Relaxed point defects in KLiMgSiTe4 (I-4)

Each is one defect in a periodic cell, named by the atoms that it adds and removes. Nearby atoms may have rearranged, and its site needn't be the most stable one. Unless it was free, the lattice is the bulk crystal's, which may come from another functional.

Li in place of one Te atom (K6Li7Mg6Si6Te23, charge +2, atomic moments summing to 0.4 μB), relaxed in r2SCAN:
48
Lattice="-7.4491 0 9.4496 -7.4491 0 -9.4496 -3.7245 -11.1736 -4.7248" pbc="T T T"
Li -9.612 -9.522 -11.132
Te -12.518 -9.657 -10.968
Te -9.589 -5.168 -10.956
Te -9.605 -9.578 -8.235
Te -9.698 -2.222 -8.101
Mg -11.123 -7.428 -7.077
Li -7.442 -3.657 -7.093
Li -7.43 -11.095 -7.011
Te -5.8 -1.198 -6.383
Te -13.396 -8.905 -6.296
Te -5.932 -8.849 -6.145
Te -8.945 -5.943 -6.138
K -11.187 -11.143 -4.85
Si -14.875 -7.454 -4.872
Si -7.477 -7.442 -4.753
Si -7.382 0.001 -4.765
K -3.817 -3.965 -4.673
K -11.201 -3.703 -4.733
Te -8.925 -8.988 -3.422
Te -13.495 -6.001 -3.371
Te -8.836 -1.504 -3.435
Te -6.102 -5.952 -3.289
Li -11.155 -7.415 -2.588
Mg -14.894 -3.68 -2.567
Mg -7.421 -11.155 -2.483
Li -11.131 -0.043 -2.444
Mg -7.486 -3.734 -2.29
Te -12.683 -9.603 -1.506
Te -9.777 -5.188 -1.521
Te -5.177 -2.263 -1.508
Te -12.698 -2.24 -1.47
Li -4.432 -6.838 -1.279
Si -11.16 -11.081 -0.129
K -7.639 -7.523 -0.068
Si -11.191 -3.715 -0.071
Si -3.651 -3.703 -0.12
K -14.716 -7.227 0.16
Te -5.139 -5.328 1.13
Te -9.522 -2.327 1.194
Te -9.773 -9.728 1.445
Te -12.583 -5.071 1.499
Li -7.369 -3.814 2.241
Mg -11.182 -7.405 2.277
Te -8.943 -5.998 3.229
Te -5.947 -1.407 3.233
Mg -10.446 -0.77 3.286
K -11.14 -11.121 4.657
Te -9.054 -1.457 5.809

Mg in place of one Te atom (K6Li6Mg7Si6Te23, charge +2), relaxed in r2SCAN:
48
Lattice="-7.4491 0 9.4496 -7.4491 0 -9.4496 -3.7245 -11.1736 -4.7248" pbc="T T T"
Te -12.331 -9.554 -11.321
Te -9.622 -5.15 -10.922
Si -10.997 -11.023 -9.737
Te -9.65 -9.407 -8.399
Te -9.751 -2.29 -8.033
Li -7.518 -11.032 -7.166
Mg -11.336 -7.487 -6.974
Li -7.514 -3.764 -7.049
Te -5.612 -0.932 -6.646
Te -6.021 -8.849 -6.171
Te -9.079 -6.007 -6.122
Te -13.515 -9 -5.918
Si -7.534 -7.435 -4.751
K -3.784 -3.914 -4.653
K -11.252 -3.713 -4.656
Si -15.13 -7.748 -4.324
Te -8.736 -1.418 -3.731
Te -8.92 -8.981 -3.353
Te -6.137 -5.886 -3.367
Te -13.548 -6.053 -3.23
Li -11.167 -7.393 -2.611
Mg -7.413 -11.166 -2.521
Mg -16.668 -9.255 -2.507
Mg -14.871 -3.704 -2.505
Mg -7.517 -3.656 -2.359
Li -11.063 -0.028 -2.398
Te -9.761 -5.162 -1.546
Te -5.184 -2.25 -1.525
Te -12.632 -9.555 -1.424
Te -12.642 -2.238 -1.439
Li -4.457 -6.779 -1.324
Si -11.108 -11.063 -0.08
K -7.661 -7.544 -0.097
Si -3.716 -3.724 -0.093
K -7.41 -0.007 -0.061
Si -11.156 -3.731 -0.032
K -14.674 -7.132 0.182
Te -5.233 -5.357 1.134
Te -9.381 -2.453 1.221
Te -9.739 -9.721 1.514
Te -12.529 -5.043 1.598
Mg -11.193 -7.431 2.422
Li -7.427 -4.04 2.504
Te -5.942 -1.403 3.249
Mg -10.252 -0.781 3.231
Te -9 -6.205 3.594
Te -9.016 -1.452 5.835
K -7.624 -0.116 9.154

Mg in place of one Te atom (K6Li6Mg7Si6Te23, charge +4), loosely relaxed in r2SCAN:
48
Lattice="-7.4491 0 9.4496 -7.4491 0 -9.4496 -3.7245 -11.1736 -4.7248" pbc="T T T"
Mg -9.402 -9.252 -11.466
Te -12.403 -9.585 -11.266
Te -9.622 -5.206 -10.94
Si -11.114 -11.048 -9.635
Te -9.666 -9.377 -8.416
Te -9.739 -2.312 -8.106
Li -7.495 -11.072 -7.167
Mg -11.127 -7.223 -7.174
Li -7.358 -3.707 -7.222
Te -5.719 -1 -6.509
Te -6.025 -8.904 -6.193
Te -8.964 -5.831 -6.166
Te -14.027 -8.614 -5.943
Si -7.522 -7.409 -4.838
K -3.699 -3.954 -4.6
K -11.213 -3.622 -4.611
Si -15.187 -7.688 -3.753
Te -9.001 -8.976 -3.557
Te -8.816 -1.303 -3.461
Te -6.124 -5.902 -3.421
Te -13.492 -5.967 -3.044
Li -11.128 -7.41 -2.49
Mg -7.493 -3.668 -2.39
Li -11.278 -0.119 -2.434
Mg -14.882 -3.634 -2.342
Te -9.742 -5.135 -1.564
Te -5.18 -2.244 -1.574
Te -12.695 -9.596 -1.492
Li -4.492 -6.799 -1.393
Te -12.659 -2.266 -1.235
K -7.668 -7.627 -0.498
Si -11.132 -11.132 -0.21
Si -3.725 -3.726 -0.157
K -7.514 -0.022 -0.161
Si -11.069 -3.765 0.045
K -14.605 -7.092 0.279
Te -5.305 -5.37 0.999
Te -9.698 -9.779 1.311
Te -9.349 -2.462 1.316
Te -12.313 -5.134 1.74
Mg -3.756 -0.01 1.985
Mg -11.201 -7.65 2.251
Li -7.255 -3.905 2.426
Te -5.928 -1.429 3.137
Mg -10.346 -0.816 3.295
Te -8.598 -6.63 3.44
Te -8.978 -1.457 5.843
K -7.547 -0.026 9.23

Mg in place of one Te atom (K6Li6Mg7Si6Te23, charge -2), relaxed in r2SCAN:
48
Lattice="-7.4491 0 9.4496 -7.4491 0 -9.4496 -3.7245 -11.1736 -4.7248" pbc="T T T"
Te -9.345 -6.045 -11.438
Te -12.435 -9.593 -10.948
Si -11.15 -11.152 -9.408
K -7.402 -0.09 -9.277
K -7.355 -7.514 -9.079
Te -9.7 -9.692 -7.971
Te -9.772 -2.148 -7.848
Mg -11.224 -7.445 -7.122
Li -7.537 -3.647 -6.998
Te -13.484 -8.94 -6.492
Te -8.944 -6.033 -6.124
Te -5.855 -8.865 -5.987
Te -5.951 -1.636 -5.86
Si -14.967 -7.455 -5.038
K -11.11 -3.652 -4.875
K -11.327 -10.987 -4.715
Si -7.446 -7.424 -4.66
Te -13.156 -6.07 -3.821
Te -9.044 -1.398 -3.374
Te -8.888 -8.945 -3.258
Te -6.077 -5.817 -3.304
Mg -16.177 -8.569 -3.039
Mg -14.809 -4.162 -2.581
Mg -7.508 -3.559 -2.383
Li -11.275 -7.537 -2.332
Li -11.299 -0.062 -2.264
Li -3.767 -0.101 -2.306
Mg -7.355 -11.088 -2.2
Te -9.721 -5.148 -1.477
Te -12.812 -2.404 -1.429
Te -12.821 -9.846 -1.283
Li -4.373 -6.8 -1.267
Te -5.423 -2.13 -1.225
Si -3.405 -3.6 -0.339
K -7.543 -7.489 -0.003
Si -11.188 -3.713 -0.033
Te -4.968 -5.292 1.011
Te -9.762 -2.18 1.35
Te -12.647 -5.163 1.429
Te -9.808 -9.696 1.531
Li -7.222 -3.626 1.885
Mg -11.415 -0.044 2.288
Mg -11.116 -7.319 2.392
Te -8.798 -5.808 2.918
Te -5.948 -1.386 3.381
K -10.994 -3.863 4.801
Si -7.524 -0.074 4.854
Te -8.854 -1.653 6.337

Mg in place of one Te atom (K6Li6Mg7Si6Te23, charge +3, atomic moments summing to 0.6 μB), loosely relaxed in r2SCAN:
48
Lattice="-7.4491 0 9.4496 -7.4491 0 -9.4496 -3.7245 -11.1736 -4.7248" pbc="T T T"
Mg -9.357 -9.283 -11.838
Te -12.336 -9.544 -11.29
Te -9.637 -5.174 -10.948
Si -11.041 -11.027 -9.675
Te -9.683 -9.429 -8.325
Te -9.721 -2.292 -8.091
Li -7.512 -11.059 -7.129
Li -7.5 -3.799 -7.117
Mg -11.297 -7.413 -6.995
Te -5.651 -0.94 -6.593
Te -6.02 -8.873 -6.192
Te -9.058 -5.967 -6.121
Te -13.706 -8.839 -5.952
Si -7.526 -7.439 -4.782
K -3.783 -3.865 -4.677
K -11.231 -3.692 -4.627
Si -15.154 -7.73 -4.067
Te -8.787 -1.396 -3.657
Te -8.936 -8.991 -3.415
Te -6.116 -5.894 -3.416
Te -13.51 -6.005 -3.166
Li -11.129 -7.38 -2.526
Mg -14.866 -3.678 -2.415
Mg -7.502 -3.67 -2.412
Li -11.114 -0.044 -2.4
Te -12.626 -9.565 -1.452
Te -9.728 -5.164 -1.528
Te -5.199 -2.246 -1.53
Te -12.625 -2.231 -1.398
Li -4.476 -6.773 -1.345
K -7.621 -7.582 -0.296
Si -11.092 -11.078 -0.119
Si -3.724 -3.723 -0.116
K -7.456 -0.008 -0.13
Si -11.126 -3.736 -0.024
K -14.693 -7.169 0.235
Te -5.264 -5.361 1.1
Te -9.398 -2.444 1.275
Te -9.698 -9.697 1.424
Te -12.482 -5.075 1.599
Mg -3.705 -0.014 2.139
Mg -11.211 -7.488 2.358
Li -7.367 -3.969 2.473
Te -5.891 -1.421 3.256
Mg -10.276 -0.778 3.268
Te -8.849 -6.36 3.509
Te -8.982 -1.462 5.837
K -7.589 -0.09 9.159

Mg in place of one Te atom (K6Li6Mg7Si6Te23, charge +1, atomic moments summing to 0.4 μB), relaxed in r2SCAN:
48
Lattice="-7.4491 0 9.4496 -7.4491 0 -9.4496 -3.7245 -11.1736 -4.7248" pbc="T T T"
Te -12.466 -9.572 -11.172
Te -9.623 -5.138 -10.917
Si -11.022 -11.011 -9.651
K -7.326 -7.224 -9.281
Te -9.657 -9.522 -8.179
Te -9.733 -2.241 -8.039
Li -7.491 -11.074 -7.08
Mg -11.275 -7.484 -7
Li -7.509 -3.715 -7.034
Te -5.675 -0.964 -6.589
Te -6.002 -8.838 -6.171
Te -13.457 -8.968 -6.085
Te -9.046 -5.989 -6.102
K -11.137 -11.149 -4.85
Si -7.514 -7.437 -4.729
K -3.809 -3.904 -4.706
K -11.257 -3.725 -4.667
Si -15.117 -7.771 -4.469
Te -8.767 -1.47 -3.7
Te -8.913 -8.985 -3.345
Te -13.542 -6.063 -3.315
Te -6.107 -5.899 -3.34
Li -11.169 -7.38 -2.601
Mg -16.632 -9.135 -2.494
Mg -14.862 -3.74 -2.514
Mg -7.396 -11.154 -2.394
Mg -7.511 -3.668 -2.383
Li -11.024 -0.031 -2.432
Te -9.744 -5.175 -1.512
Te -12.645 -2.232 -1.471
Te -5.196 -2.248 -1.505
Te -12.641 -9.569 -1.445
Li -4.388 -6.835 -1.339
Si -11.121 -11.078 -0.096
Si -3.694 -3.696 -0.089
K -7.617 -7.555 -0.024
Si -11.17 -3.724 -0.045
Te -5.195 -5.342 1.14
Te -9.426 -2.403 1.213
Te -9.759 -9.736 1.509
Te -12.586 -5.075 1.517
Mg -11.189 -7.412 2.384
Li -7.437 -4.021 2.42
Te -5.948 -1.428 3.246
Mg -10.337 -0.753 3.232
Te -8.992 -6.154 3.471
Te -9.021 -1.473 5.822
K -7.556 -0.046 9.231

Mg in place of one K atom (K5Li6Mg7Si6Te24, charge +1), relaxed in r2SCAN:
48
Lattice="-7.4491 0 9.4496 -7.4491 0 -9.4496 -3.7245 -11.1736 -4.7248" pbc="T T T"
Mg -11.374 -10.936 -13.224
Te -12.663 -9.696 -10.878
Te -9.615 -5.115 -10.922
Te -9.678 -9.7 -8.089
Te -9.612 -2.117 -8.145
Li -7.461 -3.835 -7.159
Mg -11.133 -7.486 -7.102
Li -7.328 -11.153 -6.998
Te -6.091 -1.337 -6.382
Te -13.426 -8.904 -6.222
Te -8.739 -6.224 -6.191
Te -5.624 -9.157 -5.742
K -11.065 -3.881 -4.877
Si -14.947 -7.456 -4.841
K -11.192 -11.161 -4.731
Si -7.454 0.001 -4.72
Si -7.311 -7.577 -4.597
Te -16.421 -9.042 -3.457
Te -13.508 -5.985 -3.381
Te -8.94 -1.516 -3.394
Te -8.906 -8.971 -3.261
Te -5.992 -5.922 -3.244
Mg -14.833 -11.165 -2.413
Li -11.197 -7.418 -2.385
Li -3.666 -7.346 -2.373
Mg -14.877 -3.626 -2.445
Mg -7.491 -3.693 -2.326
Li -11.283 -0.067 -2.286
Te -12.633 -9.694 -1.477
Te -9.846 -5.052 -1.514
Te -5.224 -2.227 -1.444
Te -12.934 -2.101 -1.083
K -14.909 -7.453 -0.158
K -7.494 -7.315 -0.068
Si -3.657 -3.658 -0.097
Si -11.292 -3.681 0.039
Te -9.674 -9.698 1.281
Te -12.66 -5.306 1.399
Te -5.035 -5.166 1.383
Te -9.727 -2.264 1.404
Mg -11.148 -7.552 2.33
Li -7.43 -3.761 2.349
Mg -3.789 -0.051 2.432
Te -8.99 -5.988 3.244
Te -5.961 -1.55 3.34
K -11.264 -3.693 4.594
Si -7.45 -0.013 4.667
Te -8.965 -1.493 5.99

Mg in place of one Si atom (K6Li6Mg7Si5Te24, charge -1, atomic moments summing to 0.6 μB), relaxed in r2SCAN:
48
Lattice="-7.4491 0 9.4496 -7.4491 0 -9.4496 -3.7245 -11.1736 -4.7248" pbc="T T T"
Te -12.515 -9.881 -11.2
Te -9.693 -5.239 -10.865
K -7.45 -7.466 -9.404
Te -9.736 -2.237 -8.14
Te -9.561 -9.548 -7.796
Li -7.445 -3.644 -7.171
Li -7.447 -11.101 -6.976
Mg -11.025 -7.4 -6.998
Te -6.106 -1.293 -6.475
Te -13.383 -8.848 -6.179
Te -5.895 -8.821 -6.094
Te -8.886 -5.825 -6.009
Si -14.876 -7.427 -4.754
K -3.858 -3.623 -4.793
Si -7.412 -7.38 -4.693
K -11.212 -3.658 -4.676
Mg -7.461 -0.008 -4.416
Te -16.328 -8.958 -3.412
Te -8.908 -8.913 -3.352
Te -13.435 -5.954 -3.318
Te -5.978 -5.93 -3.234
Te -9.073 -1.638 -3.057
Mg -7.443 -11.167 -2.483
Li -3.718 -7.502 -2.467
Li -11.205 -7.472 -2.361
Mg -14.95 -3.765 -2.358
Mg -7.589 -3.779 -2.279
Li -11.171 -0.081 -2.222
Te -5.243 -2.326 -1.451
Te -12.69 -9.722 -1.405
Te -12.73 -2.356 -1.37
Te -9.72 -5.352 -1.246
K -7.295 -7.603 -0.065
K -7.452 0 -0.123
Si -11.195 -3.776 0.037
Si -3.746 -3.763 -0.039
Te -9.691 -9.704 1.388
Te -5.16 -5.267 1.393
Te -9.711 -2.265 1.41
Te -12.652 -5.223 1.474
Li -7.414 -3.754 2.337
Mg -11.171 -0.014 2.279
Mg -11.114 -7.435 2.351
Te -5.962 -1.434 3.265
Te -8.953 -5.937 3.364
Si -7.447 -0.002 4.703
Te -8.916 -1.501 6.098
K -7.446 -0.007 9.28

Si in place of one Te atom (K6Li6Mg6Si7Te23, charge -2), relaxed in r2SCAN:
48
Lattice="-7.4491 0 9.4496 -7.4491 0 -9.4496 -3.7245 -11.1736 -4.7248" pbc="T T T"
Te -12.722 -9.691 -10.766
Te -9.692 -9.678 -8.069
Te -9.662 -2.218 -8.061
Mg -11.168 -7.454 -7.1
Li -7.356 -3.756 -7.125
Li -14.944 -11.11 -6.76
Te -13.379 -8.831 -6.158
Te -5.985 -8.907 -6.144
Te -8.951 -5.983 -6.128
Te -5.991 -1.451 -6.104
K -18.594 -11.122 -4.713
K -11.235 -11.147 -4.702
Si -7.464 -7.454 -4.73
K -11.13 -3.712 -4.68
Si -7.475 -0.007 -4.694
Si -15.039 -7.567 -4.624
Si -16.52 -8.885 -3.579
Te -13.374 -5.975 -3.39
Te -8.917 -8.934 -3.308
Te -5.982 -5.963 -3.342
Te -8.917 -1.478 -3.237
Mg -15.165 -10.908 -2.678
Li -3.621 -7.593 -2.528
Li -3.687 -0.022 -2.471
Mg -7.418 -11.164 -2.368
Mg -14.856 -3.828 -2.421
Mg -7.414 -3.713 -2.367
Li -11.233 -7.429 -2.244
Te -12.673 -9.796 -1.49
Te -2.285 -5.195 -1.502
Te -5.217 -2.219 -1.379
Te -9.616 -5.167 -1.348
Te -12.709 -2.343 -1.321
K -14.949 -7.538 -0.36
Si -11.153 -11.152 -0.01
Si -3.676 -3.7 -0.031
Si -11.177 -3.777 0.074
K -7.462 -7.439 0.2
Te -12.6 -5.397 1.383
Te -5.134 -5.162 1.396
Te -9.732 -9.717 1.495
Te -9.848 -2.166 1.473
Li -7.465 -3.619 2.313
Mg -11.017 -7.481 2.737
Te -8.819 -5.858 3.318
Te -5.894 -1.452 3.346
K -11.157 -3.691 4.681
Te -8.851 -1.53 6.112

Li in place of one Mg atom (K15Li16Mg14Si15Te60, charge -1), relaxed in r2SCAN:
120
Lattice="14.8982 7.4491 0 -7.4491 14.8982 0 3.7245 11.1736 14.1744" pbc="T T T"
Si 3.716 3.724 0.012
K -0.006 7.445 0.027
K 7.443 7.445 0.003
Si -3.725 11.17 0.001
Si 11.179 11.17 0.011
K 7.442 22.342 0.026
Te 2.261 2.228 1.41
Te 5.165 5.227 1.41
Te 2.271 9.679 1.395
Te 9.73 9.663 1.405
Te -2.275 12.679 1.395
Te 5.177 12.669 1.405
Te 12.632 12.659 1.416
Te 2.268 17.117 1.401
Te 9.721 17.105 1.39
Te 5.173 20.107 1.398
Mg 3.701 7.445 2.384
Mg 11.194 7.448 2.383
Li -0.003 11.179 2.354
Li 7.457 11.167 2.366
Mg -3.739 14.895 2.387
Mg 3.725 14.896 2.363
Mg 11.188 14.896 2.388
Li -0.007 18.624 2.366
Li 7.453 18.61 2.351
Li 0 3.719 2.452
Te 1.471 6.023 3.336
Te -1.499 8.932 3.3
Te 5.948 8.899 3.308
Te 1.49 13.449 3.319
Te 8.96 13.427 3.34
Te 5.959 16.344 3.324
Te -1.512 16.364 3.342
Te 1.498 20.896 3.308
Te 8.948 20.858 3.297
Te 5.977 23.769 3.334
Si 7.447 7.448 4.716
K 3.715 11.167 4.718
Si -0.007 14.903 4.726
Si 7.454 14.886 4.727
K 3.724 18.619 4.717
K 11.167 18.616 4.74
Si 7.5 22.331 4.749
Si -0.055 7.458 4.751
K 11.241 11.169 4.791
K -3.802 18.617 4.792
Te 8.903 8.941 6.113
Te 1.447 8.968 6.108
Te -1.454 13.401 6.13
Te 5.987 13.391 6.118
Te 1.457 16.396 6.122
Te 8.896 16.384 6.14
Te -1.459 20.849 6.11
Te 5.998 20.818 6.102
Te 13.446 13.428 6.165
Te 8.895 23.805 6.173
Li 3.706 7.434 7.101
Mg -0.004 11.165 7.09
Mg 7.456 11.171 7.089
Li 3.724 14.895 7.088
Li 11.184 14.876 7.078
Mg -0.009 18.623 7.087
Mg 7.45 18.627 7.091
Li 3.742 22.356 7.1
Li 11.162 22.363 7.076
Li 7.448 26.066 7.096
Te 5.215 9.719 8.039
Te 2.233 20.071 8.042
Te 5.184 24.622 8.002
Te 9.713 27.515 8.002
Te 2.222 12.632 8.056
Te 9.649 12.623 8.078
Te -2.201 17.168 8.077
Te 5.225 17.158 8.056
Te 12.667 17.163 8.065
Te 9.68 20.076 8.064
Si 3.712 11.163 9.448
K 14.896 14.814 9.377
K -0.005 22.342 9.436
K 7.445 22.419 9.38
Si 3.713 26.019 9.429
Si 11.182 26.118 9.429
K -0.003 14.897 9.462
K 7.444 14.888 9.461
Si 3.732 18.626 9.45
Si 11.172 18.619 9.461
Te 17.147 17.103 10.827
Te 5.193 20.134 10.832
Te 9.745 24.593 10.845
Te 5.15 27.54 10.848
Te 5.165 12.659 10.858
Te 2.278 17.128 10.857
Te 9.72 17.116 10.865
Te -2.244 20.117 10.88
Te 12.621 20.12 10.869
Te 2.239 24.568 10.875
Mg 3.724 14.898 11.818
Mg 11.177 14.875 11.797
Li 0.008 18.624 11.824
Li 7.452 18.628 11.812
Li 14.895 18.614 11.811
Mg 3.724 22.36 11.79
Mg 11.171 22.368 11.797
Li -0.007 26.068 11.824
Li 7.45 26.071 11.756
Mg 11.174 29.784 11.788
Te 8.936 13.447 12.782
Te 13.393 16.342 12.774
Te 5.949 16.354 12.778
Te 1.51 20.892 12.782
Te 8.953 20.902 12.77
Te 16.397 20.89 12.773
Te -1.509 23.799 12.785
Te 5.957 23.807 12.77
Te 13.411 23.798 12.783
Te 8.94 28.336 12.764
Si 7.449 22.35 14.169
K 3.716 26.068 14.155
K 11.17 26.065 14.154
Si 7.445 29.788 14.168
